Relaxed structures from a DFT study of Cu(CH3N(CH3)CH2C(CH3)O)(dmap) adsorbed on Al-terminated θ-CuAl2(001)

They can include metastable forms and reference structures, such as a clean host or a free molecule. Learned potentials proposed many of the starting structures, and made any amorphous part.

A slab (Al80C10Cu31H23N2O2), relaxed in rev-vdW-DF2 with the first 60 atoms held:
148
Lattice="13.5152 0 0 0 13.5152 0 0 0 25" pbc="T T F"
Al 2.275 0.068 6
Al 5.474 0.428 6
Al 13.447 2.275 6
Al 3.131 2.635 6
Al 7.681 2.771 6
Al 10.88 3.131 6
Al 5.338 4.978 6
Al 8.537 5.338 6
Al 13.087 5.474 6
Al 2.771 5.834 6
Al 10.744 7.681 6
Al 0.428 8.041 6
Al 4.978 8.177 6
Al 8.177 8.537 6
Al 2.635 10.384 6
Al 5.834 10.744 6
Al 10.384 10.88 6
Al 0.068 11.24 6
Al 8.041 13.087 6
Al 11.24 13.447 6
Cu 0 0 7.218
Cu 9.461 1.352 7.218
Cu 5.406 2.703 7.218
Cu 1.352 4.055 7.218
Cu 10.812 5.406 7.218
Cu 6.758 6.758 7.218
Cu 2.703 8.109 7.218
Cu 12.164 9.461 7.218
Cu 8.109 10.812 7.218
Cu 4.055 12.164 7.218
Al 3.987 0.924 8.435
Al 7.186 1.284 8.435
Al 11.736 1.419 8.435
Al 1.419 1.779 8.435
Al 9.393 3.627 8.435
Al 12.591 3.987 8.435
Al 3.627 4.122 8.435
Al 6.826 4.482 8.435
Al 1.284 6.33 8.435
Al 4.482 6.69 8.435
Al 9.033 6.826 8.435
Al 12.232 7.186 8.435
Al 6.69 9.033 8.435
Al 9.889 9.393 8.435
Al 0.924 9.529 8.435
Al 4.122 9.889 8.435
Al 12.096 11.736 8.435
Al 1.779 12.096 8.435
Al 6.33 12.232 8.435
Al 9.529 12.591 8.435
Cu 0 0 9.653
Cu 9.461 1.352 9.653
Cu 5.406 2.703 9.653
Cu 1.352 4.055 9.653
Cu 10.812 5.406 9.653
Cu 6.758 6.758 9.653
Cu 2.703 8.109 9.653
Cu 12.164 9.461 9.653
Cu 8.109 10.812 9.653
Cu 4.055 12.164 9.653
Al 13.129 5.522 10.734
Al 2.284 0.08 10.808
Al 5.49 0.423 10.809
Al 3.134 2.614 10.813
Al 7.712 2.795 10.845
Al 10.91 3.124 10.807
Al 5.324 4.982 10.821
Al 8.527 5.318 10.776
Al 2.781 5.815 10.797
Al 10.707 7.695 10.812
Al 0.445 8.044 10.805
Al 4.977 8.2 10.797
Al 8.189 8.507 10.834
Al 2.617 10.389 10.803
Al 5.82 10.738 10.798
Al 10.404 10.934 10.781
Al 0.09 11.233 10.803
Al 8.017 13.098 10.804
Al 11.247 13.478 10.807
Al 13.403 2.27 10.855
Cu 10.845 5.473 12.046
Cu 13.507 0.009 12.143
Cu 9.476 1.386 12.135
Cu 5.444 2.717 12.134
Cu 1.333 4.004 12.144
Cu 6.765 6.756 12.119
Cu 2.705 8.11 12.112
Cu 8.113 10.773 12.14
Cu 4.048 12.171 12.104
Cu 12.134 9.415 12.151
Al 1.571 1.7 13.038
Al 12.59 4.055 13.017
Al 4.444 6.609 13.033
Al 12.457 7.097 12.982
Al 6.504 9.092 12.994
Al 9.828 9.234 13.004
Al 4.048 0.913 13.136
Al 7.174 1.198 13.079
Al 3.632 4.119 13.115
Al 6.933 4.434 13.12
Al 0.936 9.572 13.091
Al 4.053 9.925 13.138
Al 12.076 11.668 13.072
Al 1.776 12.056 13.083
Al 6.321 12.235 13.099
Al 9.513 12.538 13.06
Al 1.407 6.27 13.165
Al 8.936 6.416 13.246
Al 9.787 3.595 13.252
Al 11.552 0.807 13.414
O 11.438 3.39 14.333
O 9.368 7.91 14.354
C 11.534 2.093 15.042
H 7 7.366 14.974
Cu 8.535 4.634 15.07
H 9.456 1.459 15.182
H 0.185 2.085 15.237
H 11.718 8.92 15.291
H 10.607 6.696 15.489
C 10.01 7.621 15.631
C 10.236 1.894 15.833
H 5.983 6.175 15.803
C 12.802 2.063 15.881
C 6.754 6.945 15.953
C 10.928 8.765 16.04
H 10.356 9.702 16.144
H 12.849 1.123 16.453
H 7.747 2.021 16.542
N 9.571 3.082 16.466
H 10.446 1.147 16.627
H 12.896 2.908 16.584
N 7.952 6.339 16.577
H 6.348 7.749 16.599
H 11.281 4.274 16.747
C 8.998 7.383 16.757
H 8.501 8.342 17.008
H 11.412 8.544 17.003
C 8.429 2.542 17.23
C 10.5 3.798 17.351
H 9.605 7.095 17.63
H 7.882 3.35 17.724
H 6.691 5.178 17.812
H 9.961 4.576 17.904
C 7.513 5.898 17.918
H 8.771 1.822 18.001
H 10.971 3.113 18.084
H 8.336 5.434 18.473
H 7.14 6.76 18.506

A slab (Al80C10Cu31H23N2O2), relaxed in rev-vdW-DF2 with the first 60 atoms held:
148
Lattice="13.5152 0 0 0 13.5152 0 0 0 25" pbc="T T F"
Al 2.275 0.068 6
Al 5.474 0.428 6
Al 13.447 2.275 6
Al 3.131 2.635 6
Al 7.681 2.771 6
Al 10.88 3.131 6
Al 5.338 4.978 6
Al 8.537 5.338 6
Al 13.087 5.474 6
Al 2.771 5.834 6
Al 10.744 7.681 6
Al 0.428 8.041 6
Al 4.978 8.177 6
Al 8.177 8.537 6
Al 2.635 10.384 6
Al 5.834 10.744 6
Al 10.384 10.88 6
Al 0.068 11.24 6
Al 8.041 13.087 6
Al 11.24 13.447 6
Cu 0 0 7.218
Cu 9.461 1.352 7.218
Cu 5.406 2.703 7.218
Cu 1.352 4.055 7.218
Cu 10.812 5.406 7.218
Cu 6.758 6.758 7.218
Cu 2.703 8.109 7.218
Cu 12.164 9.461 7.218
Cu 8.109 10.812 7.218
Cu 4.055 12.164 7.218
Al 3.987 0.924 8.435
Al 7.186 1.284 8.435
Al 11.736 1.419 8.435
Al 1.419 1.779 8.435
Al 9.393 3.627 8.435
Al 12.591 3.987 8.435
Al 3.627 4.122 8.435
Al 6.826 4.482 8.435
Al 1.284 6.33 8.435
Al 4.482 6.69 8.435
Al 9.033 6.826 8.435
Al 12.232 7.186 8.435
Al 6.69 9.033 8.435
Al 9.889 9.393 8.435
Al 0.924 9.529 8.435
Al 4.122 9.889 8.435
Al 12.096 11.736 8.435
Al 1.779 12.096 8.435
Al 6.33 12.232 8.435
Al 9.529 12.591 8.435
Cu 0 0 9.653
Cu 9.461 1.352 9.653
Cu 5.406 2.703 9.653
Cu 1.352 4.055 9.653
Cu 10.812 5.406 9.653
Cu 6.758 6.758 9.653
Cu 2.703 8.109 9.653
Cu 12.164 9.461 9.653
Cu 8.109 10.812 9.653
Cu 4.055 12.164 9.653
Al 2.29 0.08 10.814
Al 5.488 0.425 10.799
Al 13.435 2.279 10.81
Al 3.117 2.62 10.805
Al 7.698 2.804 10.773
Al 10.903 3.121 10.8
Al 5.314 4.982 10.787
Al 8.537 5.34 10.827
Al 13.094 5.501 10.819
Al 2.772 5.829 10.797
Al 10.696 7.723 10.767
Al 0.42 8.034 10.816
Al 5.014 8.22 10.805
Al 8.121 8.543 10.85
Al 2.601 10.402 10.784
Al 5.847 10.734 10.827
Al 0.068 11.236 10.821
Al 8.02 13.091 10.779
Al 11.216 13.396 10.767
Al 10.351 10.839 10.879
Cu 0.022 0.005 12.114
Cu 9.462 1.353 12.093
Cu 5.391 2.705 12.095
Cu 1.335 4.062 12.12
Cu 10.828 5.401 12.115
Cu 6.763 6.762 12.145
Cu 2.743 8.133 12.13
Cu 4.089 12.155 12.136
Cu 12.131 9.479 12.161
Cu 8.089 10.707 12.158
Al 6.886 4.433 13.032
Al 4.438 6.54 12.962
Al 9.187 7.014 12.966
Al 4.259 9.878 12.987
Al 11.999 11.829 13.011
Al 3.966 0.934 13.085
Al 7.199 1.348 13.075
Al 11.737 1.423 13.063
Al 1.48 1.769 13.077
Al 9.379 3.629 13.086
Al 12.567 3.916 13.076
Al 3.6 4.089 13.118
Al 1.251 6.36 13.088
Al 12.266 7.192 13.083
Al 0.945 9.56 13.091
Al 1.784 12.039 13.085
Al 6.381 12.388 13.065
Al 9.477 12.607 13.065
Al 9.982 9.552 13.504
Al 7.07 8.696 13.649
O 5.462 9.472 14.313
Cu 7.83 11.165 14.625
O 9.729 10.03 15.227
H 4.731 11.982 15.33
H 9.482 0.656 15.383
H 6.294 6.03 15.35
C 6.124 10.289 15.402
H 5.021 7.282 15.517
H 12.441 10.451 15.628
N 7.014 7.984 15.743
H 10.866 12.415 15.717
H 8.539 6.527 15.833
C 5.987 6.928 15.903
C 5.075 11.195 16.017
H 7.906 0.767 16.206
H 9.07 8.197 16.178
C 8.94 0.405 16.306
C 8.269 7.469 16.334
H 11.917 8.887 16.295
H 4.19 10.604 16.333
C 6.536 9.226 16.428
C 11.857 9.977 16.433
C 10.405 10.439 16.403
N 8.934 12.467 16.515
C 10.315 11.959 16.556
H 5.481 11.691 16.912
H 5.87 6.676 16.972
H 5.685 8.954 17.087
H 7.339 9.613 17.068
H 9.424 0.932 17.155
H 9.882 9.964 17.262
H 8.126 7.267 17.411
H 12.326 10.231 17.397
H 10.815 12.269 17.5
H 7.214 12.562 17.724
C 8.246 12.194 17.78
H 8.228 11.12 17.996
H 8.754 12.706 18.625

A slab (Al80C10Cu31H23N2O2), relaxed in rev-vdW-DF2 with the first 60 atoms held:
148
Lattice="13.5152 0 0 0 13.5152 0 0 0 25" pbc="T T F"
Al 2.275 0.068 6
Al 5.474 0.428 6
Al 13.447 2.275 6
Al 3.131 2.635 6
Al 7.681 2.771 6
Al 10.88 3.131 6
Al 5.338 4.978 6
Al 8.537 5.338 6
Al 13.087 5.474 6
Al 2.771 5.834 6
Al 10.744 7.681 6
Al 0.428 8.041 6
Al 4.978 8.177 6
Al 8.177 8.537 6
Al 2.635 10.384 6
Al 5.834 10.744 6
Al 10.384 10.88 6
Al 0.068 11.24 6
Al 8.041 13.087 6
Al 11.24 13.447 6
Cu 0 0 7.218
Cu 9.461 1.352 7.218
Cu 5.406 2.703 7.218
Cu 1.352 4.055 7.218
Cu 10.812 5.406 7.218
Cu 6.758 6.758 7.218
Cu 2.703 8.109 7.218
Cu 12.164 9.461 7.218
Cu 8.109 10.812 7.218
Cu 4.055 12.164 7.218
Al 3.987 0.924 8.435
Al 7.186 1.284 8.435
Al 11.736 1.419 8.435
Al 1.419 1.779 8.435
Al 9.393 3.627 8.435
Al 12.591 3.987 8.435
Al 3.627 4.122 8.435
Al 6.826 4.482 8.435
Al 1.284 6.33 8.435
Al 4.482 6.69 8.435
Al 9.033 6.826 8.435
Al 12.232 7.186 8.435
Al 6.69 9.033 8.435
Al 9.889 9.393 8.435
Al 0.924 9.529 8.435
Al 4.122 9.889 8.435
Al 12.096 11.736 8.435
Al 1.779 12.096 8.435
Al 6.33 12.232 8.435
Al 9.529 12.591 8.435
Cu 0 0 9.653
Cu 9.461 1.352 9.653
Cu 5.406 2.703 9.653
Cu 1.352 4.055 9.653
Cu 10.812 5.406 9.653
Cu 6.758 6.758 9.653
Cu 2.703 8.109 9.653
Cu 12.164 9.461 9.653
Cu 8.109 10.812 9.653
Cu 4.055 12.164 9.653
Al 5.509 0.415 10.8
Al 13.425 2.289 10.804
Al 3.101 2.635 10.842
Al 7.69 2.8 10.801
Al 5.304 4.966 10.791
Al 8.509 5.341 10.808
Al 13.084 5.509 10.766
Al 2.783 5.808 10.779
Al 10.701 7.702 10.784
Al 8.165 8.54 10.82
Al 2.634 10.404 10.791
Al 5.825 10.735 10.813
Al 10.391 10.889 10.825
Al 0.114 11.232 10.766
Al 8.053 13.092 10.815
Al 11.238 13.407 10.762
Al 2.279 0.069 10.865
Al 10.935 3.142 10.876
Al 0.43 8.063 10.852
Al 4.966 8.182 10.864
Cu 5.391 2.692 12.104
Cu 1.304 4.076 12.092
Cu 10.773 5.435 12.111
Cu 6.683 6.759 12.146
Cu 12.184 9.5 12.129
Cu 8.131 10.818 12.128
Cu 0.075 13.472 12.083
Cu 9.533 1.397 12.166
Cu 2.713 8.122 12.156
Cu 4.015 12.201 12.158
Al 3.854 0.996 13.024
Al 7.204 1.237 13.034
Al 9.236 3.716 13.029
Al 1.243 6.395 13.034
Al 4.334 6.357 13.041
Al 1.026 9.832 13.018
Al 11.81 1.299 13.074
Al 6.749 4.481 13.136
Al 8.974 6.868 13.09
Al 12.214 7.262 13.075
Al 6.647 9.067 13.105
Al 9.885 9.328 13.082
Al 4.173 9.914 13.078
Al 12.119 11.771 13.093
Al 6.357 12.275 13.068
Al 9.612 12.588 13.092
Al 1.077 1.911 13.248
Al 12.688 4.578 13.323
Al 3.461 3.756 13.415
Al 1.815 12.341 13.54
O 12.981 2.058 14.349
C 12.739 3.377 14.995
Cu 2.671 1.708 15.097
H 10.599 3.027 15.195
H 1.147 4.397 15.175
O 1.937 12.947 15.248
H 5.678 1.085 15.33
H 4.461 12.651 15.41
H 3.051 10.356 15.659
C 11.47 3.277 15.827
C 0.449 3.818 15.805
H 11.251 4.246 16.302
H 1.409 10.534 16.328
C 5.526 1.209 16.411
C 2.456 10.846 16.448
C 2.574 12.365 16.381
C 4.04 12.803 16.419
N 1.325 2.807 16.473
H 11.526 2.504 16.613
H 0.069 4.518 16.578
H 13.449 1.234 16.663
H 5.606 2.279 16.652
H 2.821 4.287 16.672
N 4.192 0.713 16.788
H 6.329 0.657 16.941
H 4.624 12.171 17.122
C 0.551 1.872 17.306
C 2.248 3.598 17.311
H 2.056 12.771 17.274
H 2.825 10.483 17.421
H 2.942 2.937 17.831
H 1.243 1.236 17.871
H 13.425 2.417 18.026
H 1.686 4.19 18.06
C 4.084 0.822 18.252
H 3.085 0.534 18.604
H 4.296 1.848 18.577
H 4.826 0.157 18.74

A slab (Al80C10Cu31H23N2O2), relaxed in rev-vdW-DF2 with the first 60 atoms held:
148
Lattice="13.5152 0 0 0 13.5152 0 0 0 25" pbc="T T F"
Al 2.275 0.068 6
Al 5.474 0.428 6
Al 13.447 2.275 6
Al 3.131 2.635 6
Al 7.681 2.771 6
Al 10.88 3.131 6
Al 5.338 4.978 6
Al 8.537 5.338 6
Al 13.087 5.474 6
Al 2.771 5.834 6
Al 10.744 7.681 6
Al 0.428 8.041 6
Al 4.978 8.177 6
Al 8.177 8.537 6
Al 2.635 10.384 6
Al 5.834 10.744 6
Al 10.384 10.88 6
Al 0.068 11.24 6
Al 8.041 13.087 6
Al 11.24 13.447 6
Cu 0 0 7.218
Cu 9.461 1.352 7.218
Cu 5.406 2.703 7.218
Cu 1.352 4.055 7.218
Cu 10.812 5.406 7.218
Cu 6.758 6.758 7.218
Cu 2.703 8.109 7.218
Cu 12.164 9.461 7.218
Cu 8.109 10.812 7.218
Cu 4.055 12.164 7.218
Al 3.987 0.924 8.435
Al 7.186 1.284 8.435
Al 11.736 1.419 8.435
Al 1.419 1.779 8.435
Al 9.393 3.627 8.435
Al 12.591 3.987 8.435
Al 3.627 4.122 8.435
Al 6.826 4.482 8.435
Al 1.284 6.33 8.435
Al 4.482 6.69 8.435
Al 9.033 6.826 8.435
Al 12.232 7.186 8.435
Al 6.69 9.033 8.435
Al 9.889 9.393 8.435
Al 0.924 9.529 8.435
Al 4.122 9.889 8.435
Al 12.096 11.736 8.435
Al 1.779 12.096 8.435
Al 6.33 12.232 8.435
Al 9.529 12.591 8.435
Cu 0 0 9.653
Cu 9.461 1.352 9.653
Cu 5.406 2.703 9.653
Cu 1.352 4.055 9.653
Cu 10.812 5.406 9.653
Cu 6.758 6.758 9.653
Cu 2.703 8.109 9.653
Cu 12.164 9.461 9.653
Cu 8.109 10.812 9.653
Cu 4.055 12.164 9.653
Al 2.293 0.075 10.809
Al 5.491 0.423 10.805
Al 3.126 2.616 10.811
Al 7.719 2.816 10.816
Al 10.885 3.129 10.832
Al 5.339 4.974 10.84
Al 13.099 5.519 10.758
Al 2.781 5.812 10.805
Al 10.7 7.697 10.783
Al 0.431 8.037 10.821
Al 5.004 8.182 10.821
Al 8.179 8.518 10.788
Al 2.638 10.376 10.828
Al 5.838 10.72 10.821
Al 10.392 10.879 10.829
Al 0.106 11.225 10.789
Al 8.018 13.105 10.794
Al 11.241 13.431 10.774
Al 13.38 2.275 10.868
Al 8.543 5.356 10.885
Cu 9.49 1.362 12.105
Cu 5.423 2.71 12.117
Cu 10.777 5.465 12.065
Cu 2.703 8.11 12.13
Cu 12.148 9.439 12.126
Cu 8.11 10.806 12.117
Cu 4.073 12.14 12.125
Cu 0.022 13.509 12.117
Cu 1.286 4.015 12.16
Cu 6.798 6.711 12.166
Al 1.564 1.707 13.034
Al 4.44 6.595 13.022
Al 9.799 9.192 13.013
Al 9.559 12.539 13.029
Al 4.042 0.901 13.127
Al 7.2 1.271 13.091
Al 3.606 4.119 13.098
Al 12.524 4.103 13.072
Al 6.998 4.366 13.097
Al 1.249 6.328 13.097
Al 12.271 7.157 13.067
Al 6.733 8.996 13.12
Al 0.924 9.571 13.098
Al 4.24 9.841 13.079
Al 12.104 11.678 13.075
Al 1.794 12.042 13.083
Al 6.361 12.292 13.081
Al 11.616 0.858 13.335
Al 9.711 3.552 13.289
Al 9.058 6.661 13.431
O 11.354 3.387 14.361
C 11.543 2.066 15.011
H 9.548 1.212 15.064
H 0.179 2.281 15.249
Cu 8.285 4.192 15.187
O 9.16 6.238 15.195
H 6.367 6.567 15.239
C 10.268 1.675 15.761
H 5.241 5.322 15.821
H 8.066 7.898 15.798
C 12.795 2.119 15.871
H 10.448 8.493 15.991
C 5.988 6.062 16.137
C 8.769 7.145 16.218
H 12.938 1.159 16.391
H 7.782 1.409 16.377
H 10.561 0.885 16.486
N 9.452 2.7 16.485
H 12.778 2.928 16.62
N 7.085 5.381 16.846
H 5.497 6.811 16.793
C 9.981 7.882 16.778
H 10.948 4.1 16.983
C 8.379 1.928 17.142
H 10.727 7.157 17.14
C 8.062 6.376 17.333
C 10.258 3.412 17.488
H 9.694 8.547 17.608
H 7.723 2.591 17.709
H 5.829 3.892 17.667
H 8.803 1.17 17.832
H 8.817 5.84 17.929
C 6.493 4.699 18.007
H 7.557 7.102 18.007
H 10.832 2.704 18.118
H 9.595 3.992 18.143
H 5.899 5.409 18.616
H 7.279 4.283 18.651

A slab (Al80C10Cu31H23N2O2), relaxed in rev-vdW-DF2 with the first 60 atoms held:
148
Lattice="13.5152 0 0 0 13.5152 0 0 0 25" pbc="T T F"
Al 2.275 0.068 6
Al 5.474 0.428 6
Al 13.447 2.275 6
Al 3.131 2.635 6
Al 7.681 2.771 6
Al 10.88 3.131 6
Al 5.338 4.978 6
Al 8.537 5.338 6
Al 13.087 5.474 6
Al 2.771 5.834 6
Al 10.744 7.681 6
Al 0.428 8.041 6
Al 4.978 8.177 6
Al 8.177 8.537 6
Al 2.635 10.384 6
Al 5.834 10.744 6
Al 10.384 10.88 6
Al 0.068 11.24 6
Al 8.041 13.087 6
Al 11.24 13.447 6
Cu 0 0 7.218
Cu 9.461 1.352 7.218
Cu 5.406 2.703 7.218
Cu 1.352 4.055 7.218
Cu 10.812 5.406 7.218
Cu 6.758 6.758 7.218
Cu 2.703 8.109 7.218
Cu 12.164 9.461 7.218
Cu 8.109 10.812 7.218
Cu 4.055 12.164 7.218
Al 3.987 0.924 8.435
Al 7.186 1.284 8.435
Al 11.736 1.419 8.435
Al 1.419 1.779 8.435
Al 9.393 3.627 8.435
Al 12.591 3.987 8.435
Al 3.627 4.122 8.435
Al 6.826 4.482 8.435
Al 1.284 6.33 8.435
Al 4.482 6.69 8.435
Al 9.033 6.826 8.435
Al 12.232 7.186 8.435
Al 6.69 9.033 8.435
Al 9.889 9.393 8.435
Al 0.924 9.529 8.435
Al 4.122 9.889 8.435
Al 12.096 11.736 8.435
Al 1.779 12.096 8.435
Al 6.33 12.232 8.435
Al 9.529 12.591 8.435
Cu 0 0 9.653
Cu 9.461 1.352 9.653
Cu 5.406 2.703 9.653
Cu 1.352 4.055 9.653
Cu 10.812 5.406 9.653
Cu 6.758 6.758 9.653
Cu 2.703 8.109 9.653
Cu 12.164 9.461 9.653
Cu 8.109 10.812 9.653
Cu 4.055 12.164 9.653
Al 3.102 2.565 10.708
Al 2.285 0.053 10.818
Al 5.498 0.421 10.801
Al 13.422 2.287 10.813
Al 7.708 2.786 10.774
Al 10.893 3.129 10.801
Al 5.277 4.979 10.826
Al 8.545 5.336 10.807
Al 13.071 5.492 10.809
Al 10.728 7.676 10.816
Al 0.418 8.01 10.792
Al 4.969 8.23 10.779
Al 8.227 8.517 10.759
Al 5.818 10.75 10.807
Al 10.39 10.919 10.799
Al 0.118 11.232 10.789
Al 8.035 13.105 10.801
Al 11.241 13.44 10.815
Al 2.764 5.838 10.874
Al 2.693 10.362 10.854
Cu 13.509 0.016 12.121
Cu 9.482 1.342 12.104
Cu 5.431 2.703 12.098
Cu 1.312 4.067 12.114
Cu 10.78 5.431 12.13
Cu 6.699 6.74 12.112
Cu 12.118 9.475 12.106
Cu 8.105 10.833 12.098
Cu 2.728 8.121 12.213
Cu 4.063 12.13 12.162
Al 6.646 9.074 12.915
Al 3.537 3.878 13.035
Al 6.976 4.434 12.969
Al 1.11 6.371 13.047
Al 0.862 9.596 12.994
Al 6.383 12.381 13.027
Al 3.987 0.934 13.08
Al 7.235 1.332 13.121
Al 11.752 1.476 13.089
Al 1.482 1.763 13.051
Al 9.429 3.595 13.094
Al 12.547 3.97 13.098
Al 4.434 6.613 13.098
Al 12.169 7.221 13.135
Al 9.83 9.347 13.056
Al 12.043 11.763 13.079
Al 1.731 12.081 13.069
Al 9.553 12.588 13.101
Al 8.983 6.851 13.181
Al 3.689 10.034 13.528
O 5.457 9.772 14.121
O 3.966 5.177 14.306
Cu 6.529 7.15 14.582
C 5.76 8.954 15.338
H 5.862 3.873 15.379
H 8.083 4.478 15.605
H 7.741 9.828 15.591
C 4.08 5.026 15.747
H 1.784 8.585 15.723
N 3.425 9.927 15.653
H 3.88 7.918 15.773
H 4.712 11.62 15.769
H 3.213 3.032 15.869
H 2.022 4.361 15.882
H 1.359 10.31 15.898
C 4.401 8.85 16.044
H 2.981 11.963 15.996
C 6.796 9.732 16.148
C 3.017 4.053 16.237
C 5.487 4.569 16.151
H 3.872 6.019 16.175
C 2.093 9.541 16.171
C 3.787 11.249 16.223
N 6.476 5.661 16.323
H 6.47 10.754 16.421
C 7.819 5.066 16.495
H 8.559 5.869 16.615
H 5.423 3.996 17.101
H 4.523 8.871 17.144
H 7.027 9.197 17.082
H 3.007 4.025 17.337
H 2.129 9.439 17.271
H 3.913 11.171 17.317
H 7.844 4.409 17.388
H 5.169 6.826 17.533
C 6.171 6.388 17.569
H 6.903 7.191 17.71
H 6.224 5.701 18.438

A slab (Al80C10Cu31H23N2O2), relaxed in rev-vdW-DF2 with the first 60 atoms held:
148
Lattice="13.5152 0 0 0 13.5152 0 0 0 25" pbc="T T F"
Al 2.275 0.068 6
Al 5.474 0.428 6
Al 13.447 2.275 6
Al 3.131 2.635 6
Al 7.681 2.771 6
Al 10.88 3.131 6
Al 5.338 4.978 6
Al 8.537 5.338 6
Al 13.087 5.474 6
Al 2.771 5.834 6
Al 10.744 7.681 6
Al 0.428 8.041 6
Al 4.978 8.177 6
Al 8.177 8.537 6
Al 2.635 10.384 6
Al 5.834 10.744 6
Al 10.384 10.88 6
Al 0.068 11.24 6
Al 8.041 13.087 6
Al 11.24 13.447 6
Cu 0 0 7.218
Cu 9.461 1.352 7.218
Cu 5.406 2.703 7.218
Cu 1.352 4.055 7.218
Cu 10.812 5.406 7.218
Cu 6.758 6.758 7.218
Cu 2.703 8.109 7.218
Cu 12.164 9.461 7.218
Cu 8.109 10.812 7.218
Cu 4.055 12.164 7.218
Al 3.987 0.924 8.435
Al 7.186 1.284 8.435
Al 11.736 1.419 8.435
Al 1.419 1.779 8.435
Al 9.393 3.627 8.435
Al 12.591 3.987 8.435
Al 3.627 4.122 8.435
Al 6.826 4.482 8.435
Al 1.284 6.33 8.435
Al 4.482 6.69 8.435
Al 9.033 6.826 8.435
Al 12.232 7.186 8.435
Al 6.69 9.033 8.435
Al 9.889 9.393 8.435
Al 0.924 9.529 8.435
Al 4.122 9.889 8.435
Al 12.096 11.736 8.435
Al 1.779 12.096 8.435
Al 6.33 12.232 8.435
Al 9.529 12.591 8.435
Cu 0 0 9.653
Cu 9.461 1.352 9.653
Cu 5.406 2.703 9.653
Cu 1.352 4.055 9.653
Cu 10.812 5.406 9.653
Cu 6.758 6.758 9.653
Cu 2.703 8.109 9.653
Cu 12.164 9.461 9.653
Cu 8.109 10.812 9.653
Cu 4.055 12.164 9.653
Al 5.532 0.398 10.71
Al 13.386 2.309 10.77
Al 3.158 2.58 10.769
Al 7.699 2.803 10.809
Al 10.867 3.154 10.821
Al 5.296 5.006 10.766
Al 8.531 5.341 10.824
Al 13.095 5.515 10.79
Al 10.763 7.691 10.84
Al 0.441 8.049 10.84
Al 8.214 8.527 10.803
Al 2.603 10.39 10.803
Al 5.802 10.694 10.778
Al 10.414 10.897 10.811
Al 0.093 11.251 10.794
Al 8.059 13.082 10.839
Al 11.254 13.432 10.823
Al 2.279 0.02 10.865
Al 2.758 5.875 10.871
Al 4.947 8.142 10.855
Cu 0.031 0.058 12.125
Cu 9.459 1.346 12.14
Cu 5.421 2.713 12.092
Cu 1.379 4.104 12.084
Cu 10.806 5.433 12.122
Cu 12.192 9.463 12.126
Cu 8.134 10.83 12.125
Cu 3.993 12.148 12.113
Cu 6.72 6.774 12.154
Cu 2.679 8.097 12.198
Al 1.625 1.78 12.876
Al 11.754 1.537 13.041
Al 3.744 4.287 12.981
Al 12.409 7.136 13.035
Al 6.615 9.098 12.996
Al 4.345 0.812 13.103
Al 7.174 1.227 13.065
Al 9.357 3.653 13.107
Al 12.571 4.05 13.145
Al 6.859 4.488 13.058
Al 9.039 6.898 13.084
Al 9.905 9.367 13.088
Al 0.983 9.776 13.058
Al 4.12 9.91 13.078
Al 12.204 11.731 13.148
Al 6.312 12.226 13.051
Al 9.695 12.546 13.074
Al 1.378 6.302 13.401
Al 4.517 6.801 13.396
Al 1.76 12.301 13.479
O 2.915 1.209 14.201
Cu 1.272 3.664 14.438
C 2.262 0.154 15.038
O 1.826 5.774 15.087
H 0.171 0.793 15.156
H 4.078 12.535 15.427
H 2.932 8.323 15.507
N 4.521 6.948 15.648
H 6.556 7.547 15.663
C 1.094 0.854 15.76
H 4.086 4.88 15.824
H 5.38 8.886 15.774
H 5.816 5.299 15.874
H 0.527 8.018 16.032
C 3.3 13.081 15.987
N 1.233 2.326 16.088
C 5.599 7.862 16.103
H 12.646 2.522 16.236
C 4.814 5.607 16.203
C 3.221 7.486 16.166
H 3.332 2.412 16.333
C 2.059 6.491 16.284
H 3.81 0.314 16.619
H 0.901 0.311 16.708
H 2.809 12.351 16.651
C 0.022 2.718 16.846
H 13.482 6.534 16.834
C 0.809 7.236 16.755
C 2.424 2.588 16.921
H 0.064 3.793 17.073
H 2.324 5.75 17.065
H 2.405 3.637 17.247
H 5.674 7.835 17.206
H 3.4 7.898 17.178
H 4.792 5.636 17.309
H 0.969 7.707 17.738
H 2.43 1.94 17.819
H 13.467 2.15 17.794
